Relaxed structures from a DFT study of F on O's site in amorphous In-Ga-Zn oxide (In:Ga:Zn = 2:1:3)

They can include metastable forms and reference structures, such as a clean host or a free molecule. Learned potentials proposed many of the starting structures, and made any amorphous part.

A periodic cell (FGa12In24O89Zn36, charge +1), relaxed in r2SCAN:
162
Lattice="12.6329 0 0 0 12.6329 0 0 0 12.6329" pbc="T T T"
Ga 8.87 4.404 0.027
Zn 8.514 9.485 0.013
In 6.408 12.009 0.008
Zn 4.174 5.75 0.435
Zn 11.006 7.08 0.355
In 1.79 8.45 0.357
Zn 11.463 9.897 0.423
O 3.417 2.18 0.54
Ga 0.684 5.114 0.454
Zn 1.408 1.855 0.622
O 1.616 10.831 0.668
O 8.411 11.296 0.71
O 2.23 6.17 0.795
Zn 10.843 0.695 0.876
O 12.093 2.088 0.867
O 5.449 7.11 0.893
O 5.637 10.259 1.025
O 12.459 8.373 1.186
Zn 3.586 10.815 1.263
O 6.266 0.953 1.385
O 11.233 11.499 1.592
O 9.346 3.88 1.741
O 5.071 4.247 1.673
In 7.912 2.216 1.854
In 8.273 6.705 1.928
O 8.095 8.74 1.889
O 2.908 8.996 2.065
Zn 0.576 11.74 2.142
O 0.174 4.555 2.151
O 10.384 6.442 2.191
Ga 9.405 11.6 2.249
O 9.437 0.87 2.332
Zn 4.465 7.939 2.323
O 1.443 0.877 2.423
Zn 3.731 2.866 2.374
Ga 6.673 9.69 2.446
Zn 2.119 5.687 2.795
Zn 11.794 7.66 2.903
Zn 0.669 2.691 3.048
O 3.971 11.618 3.041
F 7.199 11.346 3.131
Zn 5.651 0.202 3.17
In 10.927 4.517 3.191
Ga 5.465 5.203 3.229
O 4.034 6.356 3.339
O 7.222 5.766 3.388
O 2.523 3.927 3.467
Zn 1.555 8.986 3.523
O 1.006 7.102 3.591
O 4.504 1.688 3.665
O 5.498 9.011 3.688
O 0.811 10.719 3.763
O 7.576 2.415 3.882
O 11.561 2.391 3.989
O 9.674 11.175 3.985
In 2.79 0.531 4.072
In 9.59 1.781 4.387
O 11.246 8.639 4.373
In 4.029 10.312 4.692
In 11.586 10.671 4.756
O 1.611 2.104 4.894
O 9.635 4.054 4.906
O 5.523 4.379 4.886
In 7.628 4.281 5.042
O 11.966 5.262 5.005
Zn 3.702 6.993 5.131
O 2.728 8.722 5.21
O 6.153 12.528 5.196
Zn 5.703 2.075 5.309
Ga 0.703 6.382 5.284
O 7.962 9.339 5.332
Ga 2.63 3.665 5.407
Zn 9.659 8.554 5.391
Zn 6.343 8.487 5.494
In 8.058 11.425 5.467
O 2.421 5.626 5.723
O 3.224 11.974 5.803
O 9.278 0.467 5.923
In 12.559 1.688 5.914
O 12.278 12.293 5.969
O 4.022 2.672 6.162
O 5.223 7.175 6.304
O 5.117 9.876 6.468
In 10.643 4.963 6.63
O 10.665 10.073 6.645
O 7.176 2.56 6.653
Zn 5.441 5.274 6.658
O 10.003 7.044 6.71
O 0.491 7.506 6.7
O 7.443 5.454 6.905
Ga 1.952 8.612 6.941
Zn 1.502 11.867 6.855
O 11.595 3.05 7.022
In 5.224 11.883 7.04
Zn 11.451 8.378 7.333
O 1.885 3.782 7.362
Zn 10.931 11.859 7.442
Zn 8.172 0.943 7.518
O 1.296 10.139 7.552
O 1.474 0.982 7.664
Zn 8.383 7.057 7.75
O 7.29 11.713 7.666
Zn 2.685 5.541 7.883
In 3.237 2.153 7.959
O 3.037 7.694 8.14
In 5.053 8.382 8.149
In 7.449 3.829 8.31
O 9.521 3.999 8.295
O 4.532 4.674 8.265
Zn 0.293 3.784 8.385
O 4.826 0.676 8.49
Zn 10.524 2.292 8.48
O 7.14 8.318 8.541
O 9.848 0.521 8.579
O 11.853 5.383 8.766
O 12.174 11.878 9.049
O 11.889 8.485 9.237
Zn 0.436 10.1 9.322
O 5.013 10.211 9.308
Zn 0.685 0.828 9.434
O 7.576 1.987 9.41
In 7.315 10.318 9.411
O 12.171 2.442 9.644
Ga 6.181 0.812 9.737
O 9.276 6.91 9.684
Zn 10.146 5.178 9.756
O 2.106 5.69 9.804
O 2.78 2.342 9.942
Ga 5.081 5.245 9.915
O 9.33 10.325 9.927
O 6.918 5.004 9.997
In 0.188 6.708 10.051
O 5.037 7.087 10.067
Zn 10.206 8.637 10.21
O 2.07 10.97 10.247
Zn 3.052 7.511 10.275
In 10.472 11.994 10.334
In 7.405 7.003 10.617
O 6.986 12.04 10.641
Ga 3.789 10.455 10.669
Zn 2.472 4.041 10.765
Zn 8.677 2.089 10.986
O 1.333 8.132 11.004
O 5.375 1.524 11.211
O 9.913 3.846 11.232
In 3.368 0.962 11.374
O 7.136 8.939 11.365
O 1.239 0.685 11.534
O 4.36 4.548 11.495
O 11.945 10.916 11.504
O 10.166 1.024 11.627
In 11.755 2.799 11.608
O 3.685 8.935 11.745
Ga 1.029 11.49 11.695
O 12.054 5.867 11.943
O 4.196 11.75 12.002
O 1.106 3.638 12.079
O 10.172 8.618 12.211
Zn 5.489 8.639 12.34
O 7.576 3.008 12.5
O 8.274 6.119 12.541
In 5.418 2.982 12.619

A periodic cell (FGa12In24O89Zn36, charge +1), relaxed in HSE06:
162
Lattice="12.6329 0 0 0 12.6329 0 0 0 12.6329" pbc="T T T"
Ga 8.875 4.399 0.039
Zn 8.505 9.467 0.028
In 6.405 12.006 0.007
Zn 4.169 5.746 0.442
Zn 11.024 7.1 0.366
In 1.786 8.442 0.365
Zn 11.473 9.91 0.422
O 3.424 2.197 0.525
Ga 0.679 5.1 0.465
Zn 1.407 1.842 0.599
O 1.613 10.841 0.669
O 8.39 11.275 0.739
Zn 10.828 0.685 0.842
O 12.096 2.059 0.818
O 2.222 6.149 0.814
O 5.421 7.118 0.899
O 5.629 10.266 1.014
O 12.464 8.384 1.199
Zn 3.579 10.809 1.263
O 6.284 0.934 1.387
O 11.226 11.507 1.595
O 9.356 3.861 1.739
O 5.074 4.241 1.673
In 7.909 2.208 1.847
In 8.278 6.699 1.932
O 8.064 8.717 1.895
O 0.152 4.529 2.15
O 2.893 8.987 2.058
O 10.378 6.433 2.19
Zn 0.577 11.746 2.151
O 9.433 0.872 2.318
Zn 4.454 7.94 2.34
Ga 9.411 11.606 2.252
O 1.45 0.893 2.425
Zn 3.733 2.87 2.372
Ga 6.661 9.697 2.43
Zn 2.128 5.685 2.809
Zn 11.785 7.65 2.915
O 3.957 11.618 3.047
Zn 0.669 2.69 3.065
Zn 5.641 0.2 3.168
In 10.919 4.513 3.188
Ga 5.474 5.198 3.227
F 7.18 11.332 3.151
O 7.231 5.746 3.371
O 4.045 6.349 3.352
O 2.513 3.916 3.477
Zn 1.548 8.984 3.525
O 0.999 7.094 3.601
O 4.5 1.688 3.663
O 5.488 9.034 3.684
O 0.78 10.709 3.762
O 7.592 2.421 3.865
O 11.548 2.384 3.996
O 9.67 11.189 3.986
In 2.794 0.546 4.07
In 9.584 1.776 4.366
O 11.214 8.652 4.356
In 4.019 10.327 4.697
In 11.571 10.665 4.755
O 1.604 2.096 4.911
O 9.63 4.06 4.894
O 5.538 4.38 4.884
In 7.63 4.266 5.037
O 11.952 5.273 5.004
Zn 3.702 6.993 5.142
O 2.735 8.731 5.205
O 6.152 12.539 5.206
Zn 5.692 2.083 5.321
Ga 0.703 6.372 5.289
Ga 2.624 3.658 5.419
Zn 9.659 8.564 5.422
O 7.965 9.367 5.375
Zn 6.33 8.533 5.488
In 8.05 11.44 5.457
O 2.417 5.62 5.723
O 3.217 11.986 5.783
O 9.254 0.478 5.896
In 12.541 1.686 5.899
O 12.266 12.301 5.96
O 4.012 2.667 6.173
O 5.231 7.198 6.305
O 5.096 9.899 6.471
O 7.181 2.576 6.65
In 10.627 4.954 6.61
O 10.696 10.056 6.647
Zn 5.472 5.301 6.651
O 10.009 7.034 6.724
O 0.508 7.508 6.692
Zn 1.498 11.868 6.832
O 7.463 5.445 6.898
Ga 1.963 8.615 6.937
O 11.604 3.057 7.009
In 5.236 11.892 7.037
Zn 11.468 8.352 7.348
O 1.891 3.776 7.365
Zn 10.945 11.843 7.442
Zn 8.176 0.937 7.512
O 1.304 10.14 7.538
O 1.476 0.97 7.677
O 7.284 11.717 7.672
Zn 8.384 7.051 7.764
Zn 2.701 5.531 7.89
In 3.221 2.133 7.955
O 3.051 7.714 8.139
In 5.06 8.39 8.153
In 7.466 3.827 8.302
O 9.531 4.001 8.285
O 4.549 4.712 8.254
Zn 0.289 3.789 8.377
O 4.83 0.667 8.486
Zn 10.542 2.293 8.471
O 7.138 8.333 8.534
O 9.861 0.522 8.559
O 11.867 5.383 8.798
O 12.164 11.864 9.055
O 11.901 8.471 9.258
Zn 0.443 10.096 9.303
O 5.019 10.199 9.32
Zn 0.676 0.81 9.434
O 7.57 1.986 9.402
In 7.313 10.319 9.409
O 12.177 2.435 9.645
Ga 6.179 0.808 9.738
Zn 10.148 5.181 9.75
O 9.268 6.913 9.695
O 2.112 5.692 9.802
O 2.842 2.358 9.941
Ga 5.092 5.258 9.905
O 9.323 10.335 9.921
O 6.926 5.013 9.972
In 0.199 6.695 10.075
O 5.05 7.092 10.071
Zn 10.207 8.648 10.217
Zn 3.057 7.516 10.27
O 2.061 10.933 10.252
In 10.467 11.995 10.321
In 7.411 6.996 10.625
O 6.968 12.03 10.645
Ga 3.788 10.456 10.669
Zn 2.483 4.043 10.771
Zn 8.659 2.099 10.991
O 1.34 8.097 11.035
O 5.398 1.525 11.223
O 9.915 3.848 11.241
In 3.392 0.977 11.374
O 7.14 8.914 11.37
O 1.281 0.674 11.508
O 4.381 4.561 11.488
O 11.939 10.962 11.522
O 10.145 1.015 11.6
In 11.75 2.803 11.593
O 3.679 8.941 11.743
Ga 1.038 11.488 11.691
O 12.06 5.873 11.962
O 4.193 11.761 11.984
O 1.095 3.644 12.066
O 10.177 8.631 12.22
Zn 5.481 8.63 12.332
O 7.569 3.015 12.513
In 5.416 3.002 12.603
O 8.261 6.103 12.558

A periodic cell (FGa12In24O89Zn36, charge -1), relaxed in r2SCAN:
162
Lattice="12.6329 0 0 0 12.6329 0 0 0 12.6329" pbc="T T T"
O 7.577 3.12 0.005
In 6.198 12.191 0.041
O 8.598 6.198 0.124
Zn 8.501 9.387 0.095
Ga 8.952 4.425 0.199
O 3.353 2.098 0.34
Zn 4.155 5.805 0.364
Zn 10.597 6.945 0.377
In 1.806 8.434 0.354
Zn 11.497 9.881 0.359
Zn 1.451 1.706 0.477
Ga 0.611 5.136 0.545
O 1.611 10.829 0.615
O 2.188 6.178 0.802
O 5.447 7.138 0.777
Zn 10.722 0.733 0.899
O 12.157 1.966 0.86
O 5.542 10.363 0.994
O 8.161 11.098 1.045
O 12.502 8.452 1.204
Zn 3.536 10.848 1.318
O 6.269 1.048 1.483
O 4.791 4.238 1.467
O 11.187 11.522 1.504
O 9.578 3.699 1.779
O 7.946 8.64 1.86
In 7.854 2.363 2.022
O 3.01 8.97 2.023
Zn 3.548 2.777 2.147
Zn 0.528 11.662 2.106
O 0.213 4.429 2.227
In 8.075 6.648 2.204
Zn 4.71 8.051 2.317
Ga 6.825 10.01 2.302
Ga 9.429 11.578 2.309
O 1.427 0.781 2.388
O 9.365 0.826 2.403
O 10.36 6.442 2.385
Zn 0.307 2.403 2.794
O 7.028 4.948 2.768
Zn 2.302 5.797 2.791
Zn 11.889 7.683 2.833
O 3.974 11.673 3.057
Ga 5.133 4.879 3.221
Zn 5.658 0.322 3.298
In 10.957 4.508 3.297
O 4.228 6.508 3.34
F 7.182 11.492 3.402
O 4.434 1.822 3.521
O 3.104 4.186 3.489
Zn 1.722 8.966 3.502
O 1.084 7.084 3.581
O 5.71 9.187 3.647
O 0.748 10.585 3.679
O 9.789 10.746 3.857
In 2.816 0.638 4.074
O 11.428 2.309 4.055
O 7.575 2.437 4.06
O 8.049 6.944 4.402
In 9.479 1.663 4.521
O 11.385 8.394 4.524
O 1.55 2.36 4.635
In 4.226 10.424 4.735
In 7.675 4.691 4.844
In 11.657 10.496 4.798
Zn 9.761 7.568 4.883
O 9.617 4.103 4.979
O 5.596 4.454 4.994
O 12.018 5.239 5.09
Zn 3.846 7.089 5.132
Zn 6.822 8.379 5.153
O 2.839 8.805 5.197
O 5.811 0.181 5.307
Ga 2.691 3.761 5.313
Ga 0.737 6.411 5.282
Zn 5.768 2.203 5.376
In 8.529 10.613 5.596
O 2.505 5.716 5.716
O 3.077 12.018 5.744
O 12.256 12.346 5.845
O 9.206 0.086 5.854
In 0.026 1.764 5.863
O 3.948 2.637 6.096
O 5.438 7.357 6.209
O 5.085 10.112 6.594
O 10.569 10.145 6.618
In 10.665 4.89 6.71
Zn 5.521 5.451 6.699
O 0.538 7.517 6.713
O 7.149 2.406 6.832
O 10.063 6.956 6.765
Zn 1.425 11.894 6.782
Ga 1.979 8.677 6.888
O 7.485 5.438 6.979
O 11.574 2.98 7.052
In 5.094 12.117 7.109
Zn 11.408 8.396 7.229
Zn 8.117 0.79 7.346
O 1.808 3.848 7.3
Zn 10.904 11.986 7.324
O 1.118 10.147 7.41
O 1.431 1.047 7.587
Zn 2.638 5.599 7.832
Zn 8.41 7.056 7.755
In 3.191 2.27 7.931
In 5.13 8.52 8.02
O 3.103 7.815 8.084
O 4.491 4.744 8.184
O 6.931 12.107 8.236
In 7.467 3.775 8.336
Zn 0.279 3.761 8.425
O 9.535 3.999 8.373
O 9.769 0.525 8.523
Zn 10.461 2.278 8.522
O 7.199 8.37 8.561
O 4.569 0.713 8.767
O 11.845 5.346 8.88
O 12.123 11.911 8.961
O 11.839 8.485 9.173
Zn 0.354 10.111 9.237
Zn 0.637 0.838 9.366
O 5.054 10.171 9.423
O 7.549 2.089 9.607
In 7.258 10.356 9.598
Ga 6.324 0.694 9.682
O 12.118 2.421 9.666
O 9.257 6.912 9.723
Zn 10.112 5.177 9.842
Ga 5.047 5.287 9.842
O 2.085 5.775 9.751
O 9.324 10.346 9.85
O 2.674 2.504 9.889
O 6.884 5.044 9.992
O 5.045 7.129 9.975
In 0.133 6.738 10.112
O 2.027 10.889 10.146
Zn 3.042 7.584 10.182
Zn 10.182 8.66 10.191
In 10.442 12.024 10.278
In 7.309 7.075 10.488
Ga 3.741 10.439 10.662
Zn 2.404 4.157 10.8
O 7.122 12.056 10.87
O 1.309 8.153 10.995
In 3.431 0.98 11.057
Zn 8.628 2.142 11.138
O 5.474 1.427 11.269
O 9.921 3.863 11.334
O 1.275 0.647 11.37
O 4.318 4.58 11.399
O 7.142 8.943 11.389
O 11.94 10.93 11.431
O 10.149 1.028 11.643
In 11.739 2.807 11.635
Ga 1.045 11.464 11.618
O 3.653 8.913 11.721
O 4.084 11.79 11.922
O 1.023 3.702 12.083
O 11.983 5.946 12.07
O 10.178 8.654 12.192
Zn 5.465 8.724 12.336
In 5.412 3.02 12.528

A periodic cell (FGa12In24O89Zn36, charge -1), relaxed in HSE06:
162
Lattice="12.6329 0 0 0 12.6329 0 0 0 12.6329" pbc="T T T"
O 7.577 3.115 0.024
In 6.173 12.193 0.036
Zn 8.478 9.342 0.098
Ga 8.962 4.406 0.234
O 8.646 6.175 0.199
O 3.347 2.121 0.34
Zn 11.512 9.868 0.339
Zn 4.144 5.791 0.368
Zn 10.587 6.932 0.379
In 1.812 8.423 0.356
Zn 1.446 1.692 0.47
Ga 0.603 5.122 0.559
O 1.621 10.84 0.61
O 12.149 1.945 0.829
O 2.178 6.158 0.817
O 5.394 7.151 0.766
Zn 10.729 0.693 0.855
O 5.537 10.373 0.983
O 8.164 11.062 1.056
O 12.528 8.47 1.221
Zn 3.534 10.826 1.327
O 6.279 1.026 1.484
O 4.814 4.233 1.474
O 11.189 11.504 1.493
O 9.577 3.672 1.804
O 7.897 8.614 1.856
In 7.873 2.316 2.011
O 2.995 8.957 2.019
Zn 0.53 11.647 2.105
Zn 3.566 2.785 2.152
O 0.177 4.397 2.223
In 8.126 6.648 2.245
Zn 4.706 8.049 2.324
Ga 6.815 10.014 2.293
Ga 9.442 11.547 2.294
O 1.412 0.787 2.388
O 9.376 0.793 2.38
O 10.382 6.437 2.417
Zn 0.264 2.381 2.789
O 7.031 4.988 2.791
Zn 2.325 5.809 2.801
Zn 11.906 7.674 2.837
O 3.962 11.665 3.064
Ga 5.151 4.891 3.224
Zn 5.645 0.32 3.308
In 10.952 4.506 3.313
O 4.235 6.507 3.355
F 7.167 11.486 3.398
O 4.411 1.806 3.525
O 3.107 4.188 3.495
Zn 1.715 8.966 3.507
O 1.093 7.075 3.598
O 5.694 9.201 3.643
O 0.74 10.587 3.688
O 9.805 10.763 3.862
O 7.627 2.433 4.04
In 2.799 0.633 4.059
O 11.408 2.296 4.079
O 8.07 6.956 4.418
In 9.485 1.591 4.483
O 11.398 8.408 4.519
O 1.549 2.348 4.652
In 4.213 10.432 4.738
In 7.684 4.681 4.836
In 11.659 10.496 4.803
Zn 9.79 7.56 4.905
O 9.623 4.16 4.975
O 5.614 4.44 4.989
O 12.029 5.234 5.101
Zn 3.834 7.093 5.142
Zn 6.818 8.377 5.129
O 2.839 8.815 5.2
O 5.81 0.212 5.317
Ga 2.693 3.752 5.309
Ga 0.743 6.402 5.294
Zn 5.762 2.218 5.404
In 8.549 10.594 5.594
O 2.506 5.705 5.727
O 3.066 12.028 5.721
O 9.195 0.069 5.847
O 12.249 12.363 5.839
In 0.026 1.773 5.873
O 3.946 2.66 6.12
O 5.433 7.369 6.208
O 5.07 10.145 6.587
O 10.583 10.141 6.616
In 10.658 4.882 6.699
Zn 5.537 5.459 6.69
O 0.553 7.517 6.715
O 7.168 2.421 6.835
O 10.087 6.947 6.779
Zn 1.42 11.893 6.761
Ga 1.978 8.686 6.889
O 7.493 5.434 6.971
O 11.579 2.99 7.053
In 5.117 12.134 7.103
Zn 11.426 8.39 7.247
Zn 8.12 0.791 7.341
O 1.797 3.834 7.31
Zn 10.906 11.988 7.316
O 1.107 10.15 7.4
O 1.422 1.038 7.593
Zn 8.415 7.052 7.734
Zn 2.642 5.571 7.837
In 3.165 2.249 7.926
In 5.126 8.553 7.993
O 3.114 7.86 8.087
O 4.495 4.773 8.176
O 6.933 12.116 8.245
In 7.482 3.78 8.332
Zn 0.265 3.773 8.433
O 9.543 4.009 8.372
O 9.776 0.534 8.512
Zn 10.473 2.285 8.524
O 7.191 8.393 8.525
O 4.58 0.723 8.741
O 11.848 5.349 8.932
O 12.11 11.91 8.962
O 11.84 8.479 9.197
Zn 0.348 10.117 9.228
Zn 0.63 0.829 9.37
O 5.062 10.171 9.42
O 7.541 2.102 9.608
In 7.25 10.377 9.602
Ga 6.315 0.711 9.68
O 12.12 2.415 9.677
O 2.09 5.78 9.749
O 9.228 6.922 9.721
Zn 10.096 5.188 9.85
Ga 5.042 5.29 9.835
O 2.699 2.509 9.885
O 9.308 10.358 9.863
O 6.879 5.063 9.959
O 5.047 7.13 9.961
In 0.142 6.734 10.138
O 2.024 10.876 10.141
Zn 3.041 7.602 10.164
Zn 10.169 8.665 10.198
In 10.44 12.024 10.263
In 7.257 7.116 10.383
Ga 3.744 10.455 10.648
Zn 2.406 4.156 10.802
O 7.089 12.067 10.873
O 1.316 8.13 11.018
In 3.436 1.009 11.075
Zn 8.62 2.151 11.142
O 5.469 1.455 11.268
O 1.298 0.638 11.361
O 9.924 3.862 11.355
O 4.33 4.582 11.396
O 7.132 8.934 11.366
O 11.947 10.949 11.428
O 10.135 1.014 11.618
In 11.735 2.812 11.631
Ga 1.057 11.459 11.612
O 3.647 8.935 11.702
O 4.088 11.813 11.891
O 1.007 3.709 12.075
O 11.994 5.956 12.09
O 10.177 8.65 12.203
Zn 5.455 8.72 12.322
In 5.418 3.038 12.523

A periodic cell (Ga12In24O90Zn36), relaxed in r2SCAN:
162
Lattice="12.6329 0 0 0 12.6329 0 0 0 12.6329" pbc="T T T"
O 8.49 6.227 0.032
In 6.266 12.149 0.057
Ga 8.982 4.48 0.158
Zn 8.47 9.433 0.196
O 3.435 2.011 0.441
Zn 4.155 5.767 0.381
Zn 10.779 7.057 0.382
In 1.795 8.422 0.382
Zn 11.479 9.935 0.421
Zn 1.507 1.757 0.509
Ga 0.659 5.13 0.538
O 1.616 10.837 0.669
O 2.215 6.174 0.825
O 5.477 7.085 0.791
Zn 10.735 0.821 0.919
O 12.204 2.006 0.889
O 5.568 10.384 1.112
O 8.148 11.186 1.097
O 12.453 8.422 1.19
O 6.285 1.126 1.398
Zn 3.547 10.834 1.36
O 4.784 4.178 1.489
O 11.212 11.599 1.527
O 9.609 3.76 1.75
O 7.908 8.698 1.943
In 7.834 2.504 2.034
O 2.994 8.964 2.036
In 8.105 6.667 2.15
Zn 0.561 11.704 2.16
Zn 3.696 2.645 2.27
O 0.295 4.453 2.253
O 10.381 6.433 2.263
Zn 4.659 7.989 2.293
Ga 9.448 11.689 2.298
O 1.511 0.801 2.446
O 9.354 0.935 2.395
Ga 6.797 10.055 2.515
O 7.066 4.882 2.682
Zn 0.367 2.405 2.822
Zn 2.236 5.665 2.828
Zn 11.833 7.694 2.872
Zn 5.761 0.209 3.088
O 3.957 11.649 3.142
Ga 5.18 4.895 3.174
In 10.992 4.556 3.266
O 4.171 6.442 3.319
O 3.138 4.067 3.531
Zn 1.709 8.95 3.517
O 1.063 7.077 3.57
O 4.653 1.65 3.71
O 5.62 9.027 3.676
O 0.779 10.598 3.721
O 6.962 11.462 3.758
O 9.841 10.911 3.866
O 11.486 2.309 4.058
O 7.522 2.425 4.078
In 2.869 0.599 4.171
O 8.075 6.828 4.301
In 9.497 1.788 4.494
O 11.283 8.425 4.503
O 1.607 2.284 4.709
In 7.731 4.776 4.806
In 4.272 10.325 4.76
In 11.673 10.483 4.828
O 9.629 4.036 4.95
O 5.644 4.49 4.951
O 12.007 5.236 5.076
Zn 3.775 7.024 5.107
Zn 9.546 7.922 5.076
Zn 6.669 8.064 5.084
O 2.84 8.783 5.212
Zn 5.778 2.448 5.303
Ga 0.691 6.442 5.279
Ga 2.667 3.748 5.371
In 8.403 11.016 5.367
O 2.436 5.692 5.699
O 8.111 9.088 5.819
O 9.083 0.271 5.858
In 0.023 1.748 5.882
O 3.351 12.018 5.899
O 12.341 12.328 5.895
O 3.989 2.662 6.122
O 5.329 7.209 6.243
O 5.235 9.992 6.571
In 10.654 4.908 6.695
Zn 5.513 5.334 6.73
O 0.512 7.593 6.681
O 10.721 10.169 6.676
O 10.057 6.95 6.806
Zn 1.505 11.916 6.824
O 6.981 2.335 6.878
Ga 2.007 8.648 6.915
O 7.492 5.432 6.966
O 11.603 3.004 7.05
O 1.862 3.843 7.328
Zn 11.376 8.394 7.28
Zn 11.03 11.922 7.421
Zn 8.113 0.839 7.493
O 1.506 1.054 7.607
O 1.425 10.198 7.562
In 4.804 11.665 7.646
Zn 8.404 7.132 7.775
Zn 2.672 5.6 7.86
In 3.263 2.281 7.969
O 3.104 7.709 8.084
In 5.157 8.359 8.057
O 4.515 4.66 8.243
O 6.868 12.053 8.191
In 7.47 3.766 8.319
Zn 0.303 3.785 8.416
O 9.539 3.97 8.356
O 9.838 0.5 8.505
Zn 10.515 2.271 8.522
O 7.174 8.333 8.677
O 11.865 5.365 8.846
O 4.519 0.646 8.909
O 12.219 11.931 9.035
O 11.89 8.507 9.211
Zn 0.433 10.11 9.277
O 4.922 10.202 9.325
Zn 0.73 0.88 9.407
O 7.621 2.016 9.548
In 7.324 10.291 9.595
Ga 6.34 0.671 9.705
O 12.162 2.438 9.669
Zn 10.133 5.189 9.798
O 2.085 5.741 9.776
O 9.303 6.936 9.761
O 9.381 10.366 9.839
O 2.693 2.462 9.921
Ga 5.101 5.263 9.88
O 6.935 5.027 10.003
O 5.037 7.098 9.998
In 0.163 6.736 10.105
Zn 3.076 7.524 10.241
Zn 10.226 8.683 10.235
O 2.045 10.913 10.241
In 10.496 12.04 10.31
In 7.427 7.002 10.695
Ga 3.732 10.407 10.739
Zn 2.44 4.131 10.8
O 7.099 11.984 10.839
O 1.36 8.136 11.014
In 3.472 0.947 11.109
Zn 8.658 2.189 11.127
O 5.524 1.427 11.26
O 9.961 3.889 11.313
O 1.307 0.67 11.43
O 4.35 4.546 11.422
O 7.151 8.955 11.434
O 11.947 10.943 11.482
O 10.18 1.064 11.644
In 11.778 2.821 11.64
Ga 1.04 11.497 11.686
O 3.708 8.892 11.777
O 4.148 11.76 11.967
O 1.082 3.681 12.109
O 12.034 5.929 12.051
O 10.145 8.709 12.239
Zn 5.51 8.74 12.445
In 5.446 2.985 12.55
O 7.615 3.156 12.607
